Relaxed structures: Fm-3m Cu(111) on Fddd SrN6(001)

19 cells of Cu(111) on 3 of SrN6(001), with [1-32] along [110]; the film is strained by +3.8% and −2.7% in the plane and −0.1% along its normal. The learned potential PET-MAD placed the film on the substrate, for up to three pairs of terminations. DFT then relaxed up to 6 Å on each side of the interface, with the rest of the substrate held and the rest of the film rigid, and the same atoms of each slab alone.

The interface (Cu114N126Sr21), relaxed in r2SCAN+rVV10:
261
Lattice="3.0525 5.7837 0 -15.2623 5.7837 0 0 0 46.08" pbc="T T F"
N 0.957 1.886 6.827
N -4.596 2.918 6.818
N 1.509 2.918 6.818
N -10.147 3.95 6.792
N -4.042 3.95 6.792
N 2.063 3.95 6.792
N -8.201 7.67 6.827
N -2.096 7.67 6.827
N -7.648 8.702 6.818
Sr -0.007 0.013 8.245
Sr -9.164 5.797 8.245
Sr -3.059 5.797 8.245
N -0.646 2.128 9.696
N -7.635 2.893 9.664
N -1.53 2.893 9.664
N -8.52 3.658 9.665
N -2.415 3.658 9.665
N -11.309 5.036 9.653
N -5.204 5.036 9.653
N 0.901 5.036 9.653
N -12.211 5.781 9.673
N -6.106 5.781 9.673
N -0.001 5.781 9.673
N -13.112 6.527 9.654
N -7.008 6.527 9.654
N -0.903 6.527 9.654
N -9.804 7.911 9.696
N -3.699 7.911 9.696
N -10.688 8.677 9.664
N -11.572 9.442 9.665
Sr -4.579 2.892 11.138
Sr 1.526 2.892 11.138
Sr -7.631 8.676 11.138
N 0 0 12.591
N -2.415 2.12 12.573
N -7.631 2.892 12.59
N -1.526 2.892 12.59
N -6.742 3.663 12.573
N -0.638 3.663 12.573
N -10.046 5.012 12.608
N -3.941 5.012 12.608
N 2.164 5.012 12.608
N -9.157 5.784 12.591
N -3.053 5.784 12.591
N -14.374 6.555 12.608
N -8.269 6.555 12.608
N -2.164 6.555 12.608
N -11.572 7.904 12.573
N -5.467 7.904 12.573
N -10.684 8.675 12.59
N -9.795 9.447 12.573
Sr -12.21 5.784 14.042
Sr -6.105 5.784 14.042
Sr 0 5.784 14.042
N 0 0 15.492
N -0.889 0.771 15.475
N -3.69 2.12 15.51
N -4.579 2.892 15.494
N 1.526 2.892 15.494
N -5.467 3.663 15.51
N 0.638 3.663 15.51
N -8.269 5.012 15.475
N -2.164 5.012 15.475
N -9.157 5.784 15.492
N -3.053 5.784 15.492
N -10.046 6.555 15.475
N -3.941 6.555 15.475
N -12.847 7.904 15.51
N -6.742 7.904 15.51
N -7.631 8.675 15.494
N -8.52 9.447 15.51
N -11.321 10.796 15.475
Sr -7.631 2.892 16.944
Sr -1.526 2.892 16.944
Sr -10.684 8.675 16.944
N -5.467 2.12 18.378
N 0.638 2.12 18.378
N -4.579 2.892 18.395
N 1.526 2.892 18.395
N -3.69 3.663 18.378
N -13.098 5.012 18.413
N -6.994 5.012 18.413
N -0.889 5.012 18.413
N -12.21 5.784 18.396
N -6.105 5.784 18.396
N 0 5.784 18.396
N -11.321 6.555 18.413
N -5.216 6.555 18.413
N 0.889 6.555 18.413
N -8.52 7.904 18.378
N -7.631 8.675 18.395
N -12.847 9.447 18.378
N -6.742 9.447 18.378
Sr 0 0 19.847
Sr -9.157 5.784 19.847
Sr -3.053 5.784 19.847
N -0.638 2.12 21.316
N -7.631 2.892 21.299
N -1.526 2.892 21.299
N -8.52 3.663 21.316
N -2.415 3.663 21.316
N -11.321 5.012 21.281
N -5.216 5.012 21.281
N 0.889 5.012 21.281
N -12.21 5.784 21.298
N -6.105 5.784 21.298
N 0 5.784 21.298
N -13.098 6.555 21.281
N -6.994 6.555 21.281
N -0.889 6.555 21.281
N -9.795 7.904 21.316
N -3.69 7.904 21.316
N -10.684 8.675 21.299
N -11.572 9.447 21.316
Sr -4.583 2.887 22.783
Sr -13.728 8.671 22.77
Sr -7.638 8.67 22.759
N -2.363 2.065 24.144
N -6.813 3.697 24.126
N -8.315 6.49 24.122
N -11.504 7.822 24.081
N -10.682 8.657 24.093
N -9.86 9.494 24.06
N -1.518 2.873 24.199
N -0.667 3.679 24.218
N 2.207 5.049 24.177
N -9.187 5.723 24.246
N -4.605 8.675 24.208
N -3.953 5.005 24.338
N -15.232 5.817 24.271
N -3.065 5.771 24.313
N -2.177 6.536 24.31
N -5.458 7.87 24.254
N -10.056 4.944 24.391
N -14.356 6.593 24.386
Sr -12.209 5.735 25.705
Sr -6.178 5.772 25.692
Sr 0.042 5.758 25.684
N -4.654 2.843 26.719
N -8.41 8.363 26.734
N -13.15 8.832 26.73
N 1.27 3.864 26.832
N -3.746 2.104 26.859
N -5.564 3.582 26.851
N -7.587 7.528 26.851
N -12.311 8.017 26.901
N -9.233 9.196 26.891
Cu -3.552 1.996 29.045
Cu -5.792 3.606 29.041
Cu -11.948 8.085 29.039
Cu -9.614 9.086 29.046
Cu -1.22 2.961 29.119
Cu 1.099 3.927 29.06
Cu -3.266 4.493 29.142
Cu -7.826 5.067 29.143
Cu -0.932 5.391 29.142
Cu -2.997 6.904 29.147
Cu -7.394 7.455 29.069
Cu -5.074 8.422 29.117
Cu -10.179 4.185 29.159
Cu -12.277 5.687 29.187
Cu -5.333 5.99 29.156
Cu 1.557 6.31 29.154
Cu -9.877 6.581 29.163
Cu -14.401 7.204 29.178
Cu -11.653 10.593 29.155
Cu -2.207 1.844 31.145
Cu 0.212 2.759 31.143
Cu -4.301 3.352 31.069
Cu -6.362 4.875 31.144
Cu -1.539 6.722 31.143
Cu -10.562 7.933 31.107
Cu -3.634 8.235 31.134
Cu -8.157 8.821 31.085
Cu -12.664 9.432 31.074
Cu -0.102 0.309 31.191
Cu -8.773 3.957 31.167
Cu -1.87 4.271 31.167
Cu 0.537 5.188 31.15
Cu -10.857 5.481 31.187
Cu -3.946 5.789 31.185
Cu -8.44 6.406 31.151
Cu -12.946 7.016 31.16
Cu -6.052 7.314 31.154
Cu -10.224 10.348 31.159
Cu -0.779 1.645 33.185
Cu -5.267 2.255 33.176
Cu -2.879 3.166 33.172
Cu -7.354 3.768 33.187
Cu -0.45 4.075 33.189
Cu -4.946 4.679 33.18
Cu 1.961 4.98 33.181
Cu -9.435 5.294 33.19
Cu -2.527 5.603 33.191
Cu -13.937 5.899 33.192
Cu -7.034 6.205 33.189
Cu -0.128 6.512 33.187
Cu -11.529 6.818 33.187
Cu -4.629 7.125 33.184
Cu -9.137 7.732 33.17
Cu -13.625 8.338 33.18
Cu -6.734 8.642 33.175
Cu -11.232 9.248 33.166
Cu -8.804 10.154 33.184
Cu 0.648 1.445 35.225
Cu -3.85 2.054 35.225
Cu -1.441 2.967 35.225
Cu -5.939 3.576 35.225
Cu 0.969 3.88 35.225
Cu -10.437 4.185 35.225
Cu -3.529 4.489 35.225
Cu -8.028 5.098 35.225
Cu -1.119 5.402 35.225
Cu -12.526 5.707 35.225
Cu -5.618 6.011 35.225
Cu 1.29 6.316 35.225
Cu -10.116 6.62 35.225
Cu -3.208 6.924 35.225
Cu -7.706 7.533 35.225
Cu -12.205 8.142 35.225
Cu -5.296 8.446 35.225
Cu -9.795 9.055 35.225
Cu -11.883 10.577 35.225
Cu -0.325 0.329 37.25
Cu -2.413 1.851 37.25
Cu -0.003 2.764 37.25
Cu -4.502 3.373 37.25
Cu -9 3.982 37.25
Cu -2.092 4.286 37.25
Cu -6.59 4.895 37.25
Cu 0.318 5.199 37.25
Cu -11.088 5.504 37.25
Cu -4.18 5.808 37.25
Cu -8.679 6.417 37.25
Cu -1.77 6.721 37.25
Cu -13.177 7.026 37.25
Cu -6.269 7.33 37.25
Cu -10.767 7.939 37.25
Cu -3.859 8.243 37.25
Cu -8.357 8.852 37.25
Cu -12.856 9.461 37.25
Cu -10.446 10.374 37.25
Cu -0.968 1.652 39.266
Cu -5.466 2.26 39.266
Cu -3.057 3.174 39.266
Cu -7.555 3.782 39.266
Cu -0.647 4.087 39.266
Cu -5.145 4.696 39.266
Cu 1.763 5 39.266
Cu -9.643 5.304 39.266
Cu -2.735 5.609 39.266
Cu -14.142 5.913 39.266
Cu -7.233 6.218 39.266
Cu -0.325 6.522 39.266
Cu -11.732 6.826 39.266
Cu -4.824 7.131 39.266
Cu -9.322 7.74 39.266
Cu -13.82 8.348 39.266
Cu -6.912 8.653 39.266
Cu -11.411 9.262 39.266
Cu -9.001 10.175 39.266

The strained slab of Fm-3m Cu(111) alone (Cu114), relaxed in r2SCAN+rVV10:
114
Lattice="3.0525 5.7837 0 -15.2623 5.7837 0 0 0 24" pbc="T T F"
Cu -3.619 2.019 6.918
Cu -1.209 2.932 6.917
Cu -5.707 3.54 6.917
Cu 1.201 3.845 6.917
Cu -10.205 4.149 6.917
Cu -3.296 4.454 6.918
Cu -7.795 5.062 6.918
Cu -0.886 5.367 6.918
Cu -12.292 5.671 6.919
Cu -5.385 5.975 6.918
Cu 1.524 6.28 6.919
Cu -9.883 6.584 6.918
Cu -2.975 6.889 6.918
Cu -14.382 7.193 6.918
Cu -7.474 7.498 6.918
Cu -11.973 8.107 6.917
Cu -5.064 8.411 6.917
Cu -9.563 9.02 6.917
Cu -11.651 10.542 6.918
Cu -0.097 0.297 8.941
Cu -2.186 1.819 8.94
Cu 0.223 2.732 8.94
Cu -4.275 3.342 8.94
Cu -8.773 3.95 8.94
Cu -1.864 4.254 8.94
Cu -6.363 4.864 8.941
Cu 0.545 5.168 8.941
Cu -10.86 5.472 8.941
Cu -3.952 5.777 8.941
Cu -8.451 6.385 8.941
Cu -1.543 6.69 8.941
Cu -12.949 6.993 8.941
Cu -6.042 7.299 8.94
Cu -10.541 7.907 8.94
Cu -3.633 8.212 8.94
Cu -8.131 8.821 8.94
Cu -12.63 9.429 8.94
Cu -10.219 10.342 8.941
Cu -0.758 1.623 10.975
Cu -5.256 2.232 10.974
Cu -2.846 3.145 10.974
Cu -7.344 3.754 10.975
Cu -0.436 4.058 10.975
Cu -4.934 4.667 10.975
Cu 1.974 4.971 10.975
Cu -9.432 5.276 10.975
Cu -2.524 5.58 10.975
Cu -13.931 5.884 10.975
Cu -7.023 6.189 10.975
Cu -0.115 6.493 10.975
Cu -11.521 6.798 10.975
Cu -4.613 7.102 10.975
Cu -9.112 7.711 10.974
Cu -13.61 8.32 10.974
Cu -6.702 8.624 10.974
Cu -11.201 9.233 10.974
Cu -8.79 10.146 10.975
Cu 0.67 1.424 13.014
Cu -3.828 2.032 13.014
Cu -1.418 2.946 13.014
Cu -5.916 3.554 13.014
Cu 0.992 3.859 13.014
Cu -10.415 4.163 13.014
Cu -3.507 4.468 13.014
Cu -8.005 5.076 13.014
Cu -1.097 5.381 13.014
Cu -12.503 5.685 13.014
Cu -5.595 5.99 13.014
Cu 1.313 6.294 13.014
Cu -10.094 6.598 13.014
Cu -3.185 6.903 13.014
Cu -7.684 7.512 13.014
Cu -12.182 8.12 13.014
Cu -5.274 8.425 13.014
Cu -9.772 9.034 13.014
Cu -11.861 10.556 13.014
Cu -0.302 0.307 15.038
Cu -2.39 1.829 15.038
Cu 0.019 2.743 15.038
Cu -4.479 3.351 15.038
Cu -8.977 3.96 15.038
Cu -2.069 4.264 15.038
Cu -6.567 4.873 15.038
Cu 0.341 5.178 15.038
Cu -11.066 5.482 15.038
Cu -4.158 5.787 15.038
Cu -8.656 6.395 15.038
Cu -1.748 6.7 15.038
Cu -13.154 7.004 15.038
Cu -6.246 7.309 15.038
Cu -10.745 7.917 15.038
Cu -3.836 8.222 15.038
Cu -8.335 8.831 15.038
Cu -12.833 9.439 15.038
Cu -10.423 10.353 15.038
Cu -0.945 1.63 17.055
Cu -5.444 2.239 17.055
Cu -3.034 3.152 17.055
Cu -7.532 3.761 17.055
Cu -0.624 4.065 17.055
Cu -5.122 4.674 17.055
Cu 1.786 4.979 17.055
Cu -9.621 5.283 17.055
Cu -2.713 5.587 17.055
Cu -14.119 5.892 17.055
Cu -7.211 6.196 17.055
Cu -0.303 6.5 17.055
Cu -11.709 6.805 17.055
Cu -4.801 7.109 17.055
Cu -9.3 7.718 17.055
Cu -13.798 8.327 17.055
Cu -6.89 8.631 17.055
Cu -11.388 9.24 17.055
Cu -8.978 10.153 17.055

The interface (Cu114N126Sr21), relaxed in r2SCAN+rVV10:
261
Lattice="3.0525 5.7837 0 -15.2623 5.7837 0 0 0 46.08" pbc="T T F"
N -13.376 5.602 6.616
N -7.271 5.602 6.616
N -1.166 5.602 6.616
N -12.219 5.762 6.621
N -6.114 5.762 6.621
N -0.009 5.762 6.621
N -11.061 5.923 6.622
N -4.956 5.923 6.622
N 1.149 5.923 6.622
Sr -0.006 0.007 8.232
Sr -9.164 5.791 8.232
Sr -3.059 5.791 8.232
N -7.633 2.9 9.544
N -1.528 2.9 9.544
N -10.686 8.684 9.544
N -0.603 2.186 9.562
N -8.559 3.614 9.557
N -2.454 3.614 9.557
N -9.76 7.97 9.562
N -3.655 7.97 9.562
N -11.611 9.397 9.557
N -11.318 5.034 9.667
N -5.213 5.034 9.667
N 0.892 5.034 9.667
N -12.212 5.788 9.673
N -6.107 5.788 9.673
N -0.002 5.788 9.673
N -13.105 6.544 9.655
N -7 6.544 9.655
N -0.895 6.544 9.655
Sr -4.581 2.894 11.11
Sr 1.524 2.894 11.11
Sr -7.633 8.678 11.11
N -2.415 2.12 12.534
N -6.742 3.663 12.534
N -0.638 3.663 12.534
N -11.572 7.904 12.534
N -5.467 7.904 12.534
N -9.795 9.447 12.534
N 0 0 12.553
N -7.631 2.892 12.551
N -1.526 2.892 12.551
N -10.046 5.012 12.569
N -3.941 5.012 12.569
N 2.164 5.012 12.569
N -9.157 5.784 12.553
N -3.053 5.784 12.553
N -14.374 6.555 12.569
N -8.269 6.555 12.569
N -2.164 6.555 12.569
N -10.684 8.675 12.551
Sr -12.21 5.784 14.003
Sr -6.105 5.784 14.003
Sr 0 5.784 14.003
N -0.889 0.771 15.437
N -8.269 5.012 15.437
N -2.164 5.012 15.437
N -10.046 6.555 15.437
N -3.941 6.555 15.437
N -11.321 10.796 15.437
N 0 0 15.454
N -3.69 2.12 15.472
N -4.579 2.892 15.455
N 1.526 2.892 15.455
N -5.467 3.663 15.472
N 0.638 3.663 15.472
N -9.157 5.784 15.454
N -3.053 5.784 15.454
N -12.847 7.904 15.472
N -6.742 7.904 15.472
N -7.631 8.675 15.455
N -8.52 9.447 15.472
Sr -7.631 2.892 16.906
Sr -1.526 2.892 16.906
Sr -10.684 8.675 16.906
N -5.467 2.12 18.34
N 0.638 2.12 18.34
N -3.69 3.663 18.34
N -8.52 7.904 18.34
N -12.847 9.447 18.34
N -6.742 9.447 18.34
N -4.579 2.892 18.357
N 1.526 2.892 18.357
N -13.098 5.012 18.375
N -6.994 5.012 18.375
N -0.889 5.012 18.375
N -12.21 5.784 18.358
N -6.105 5.784 18.358
N 0 5.784 18.358
N -11.321 6.555 18.375
N -5.216 6.555 18.375
N 0.889 6.555 18.375
N -7.631 8.675 18.357
Sr 0 0 19.809
Sr -9.157 5.784 19.809
Sr -3.053 5.784 19.809
N -11.321 5.012 21.243
N -5.216 5.012 21.243
N 0.889 5.012 21.243
N -13.098 6.555 21.243
N -6.994 6.555 21.243
N -0.889 6.555 21.243
N -0.638 2.12 21.278
N -7.631 2.892 21.261
N -1.526 2.892 21.261
N -8.52 3.663 21.278
N -2.415 3.663 21.278
N -12.21 5.784 21.26
N -6.105 5.784 21.26
N 0 5.784 21.26
N -9.795 7.904 21.278
N -3.69 7.904 21.278
N -10.684 8.675 21.261
N -11.572 9.447 21.278
Sr 1.494 2.932 22.692
Sr -7.592 8.698 22.694
Sr -4.564 2.911 22.768
N -0.074 0.073 24.036
N 2.051 5.146 24.02
N -10.093 5.187 23.969
N -4.017 5.168 24.071
N -9.172 5.904 24.052
N -3.073 5.859 24.126
N -14.409 6.573 24.083
N -9.736 9.483 24.123
N -6.691 3.641 24.243
N -8.254 6.623 24.162
N -2.13 6.553 24.211
N -10.684 8.805 24.209
N -7.633 2.947 24.314
N -1.511 2.95 24.341
N -0.569 3.643 24.273
N -11.636 8.127 24.268
N -2.458 2.26 24.386
N -5.529 8.044 24.363
Sr -12.229 5.891 25.411
Sr -6.187 5.824 25.722
Sr 0.021 5.817 25.764
N -8.351 4.728 26.587
N -2.051 4.685 26.786
N -9.43 5.081 26.827
N -3.067 5.26 26.856
N 2.319 5.968 26.872
N -11.899 11.226 26.872
N -4.074 5.834 27.099
N -10.843 10.716 27.061
N -10.515 5.431 27.165
Cu -11.013 5.75 29.188
Cu -4.215 6.087 29.217
Cu -10.43 10.623 29.195
Cu -2.426 2.115 29.319
Cu -6.851 2.72 29.34
Cu 0.046 3.019 29.339
Cu -4.489 3.623 29.347
Cu -1.988 4.514 29.317
Cu 0.33 5.463 29.349
Cu -1.708 6.993 29.328
Cu -13.147 7.292 29.331
Cu -6.27 7.58 29.323
Cu -10.726 8.191 29.335
Cu -8.308 9.079 29.334
Cu -0.393 0.624 29.356
Cu -8.909 4.186 29.44
Cu -6.584 5.152 29.353
Cu -8.607 6.683 29.376
Cu -12.87 9.698 29.391
Cu -3.033 3.449 31.345
Cu -12.055 4.668 31.267
Cu -5.116 4.967 31.341
Cu -9.65 5.569 31.341
Cu -2.744 5.876 31.285
Cu -14.142 6.159 31.3
Cu -11.706 7.071 31.314
Cu -4.809 7.386 31.327
Cu -11.383 9.527 31.335
Cu -0.971 1.923 31.363
Cu -5.444 2.521 31.369
Cu 1.45 2.81 31.385
Cu -7.514 4.035 31.405
Cu -0.632 4.35 31.375
Cu 1.772 5.259 31.377
Cu -7.215 6.47 31.388
Cu -0.312 6.788 31.373
Cu -9.309 8.008 31.363
Cu -6.904 8.909 31.382
Cu -1.944 0.807 33.399
Cu 0.466 1.711 33.386
Cu -4.027 2.339 33.39
Cu -1.625 3.246 33.398
Cu -6.106 3.858 33.4
Cu 0.786 4.156 33.401
Cu -10.64 4.471 33.377
Cu -3.704 4.774 33.382
Cu -8.224 5.374 33.397
Cu -1.321 5.686 33.378
Cu -12.714 5.987 33.361
Cu -5.792 6.288 33.393
Cu -10.305 6.901 33.386
Cu -3.391 7.202 33.38
Cu -7.892 7.811 33.396
Cu -12.374 8.416 33.378
Cu -5.478 8.718 33.397
Cu -9.971 9.343 33.377
Cu -12.056 10.852 33.388
Cu -0.526 0.615 35.43
Cu -2.614 2.137 35.43
Cu -7.113 2.746 35.43
Cu -0.204 3.05 35.43
Cu -4.703 3.659 35.43
Cu -9.201 4.268 35.43
Cu -2.293 4.572 35.43
Cu -6.791 5.181 35.43
Cu 0.117 5.486 35.43
Cu -11.29 5.79 35.43
Cu -4.381 6.094 35.43
Cu -8.88 6.703 35.43
Cu -1.972 7.008 35.43
Cu -13.378 7.312 35.43
Cu -6.47 7.616 35.43
Cu -10.968 8.225 35.43
Cu -8.558 9.138 35.43
Cu -13.057 9.747 35.43
Cu -10.647 10.66 35.43
Cu -1.177 1.934 37.455
Cu -5.675 2.543 37.455
Cu 1.233 2.847 37.455
Cu -3.265 3.456 37.455
Cu -7.764 4.065 37.455
Cu -0.855 4.369 37.455
Cu -12.262 4.674 37.455
Cu -5.354 4.978 37.455
Cu 1.554 5.282 37.455
Cu -9.852 5.587 37.455
Cu -2.944 5.891 37.455
Cu -14.35 6.196 37.455
Cu -7.442 6.5 37.455
Cu -0.534 6.804 37.455
Cu -11.941 7.109 37.455
Cu -5.032 7.413 37.455
Cu -9.531 8.022 37.455
Cu -7.121 8.935 37.455
Cu -11.619 9.544 37.455
Cu -2.142 0.822 39.471
Cu 0.268 1.735 39.471
Cu -4.23 2.344 39.471
Cu -1.82 3.257 39.471
Cu -6.319 3.866 39.471
Cu 0.59 4.17 39.471
Cu -10.817 4.474 39.471
Cu -3.909 4.779 39.471
Cu -8.407 5.388 39.471
Cu -1.499 5.692 39.471
Cu -12.905 5.996 39.471
Cu -5.997 6.301 39.471
Cu -10.496 6.91 39.471
Cu -3.587 7.214 39.471
Cu -8.086 7.823 39.471
Cu -12.584 8.432 39.471
Cu -5.676 8.736 39.471
Cu -10.174 9.345 39.471
Cu -12.263 10.867 39.471
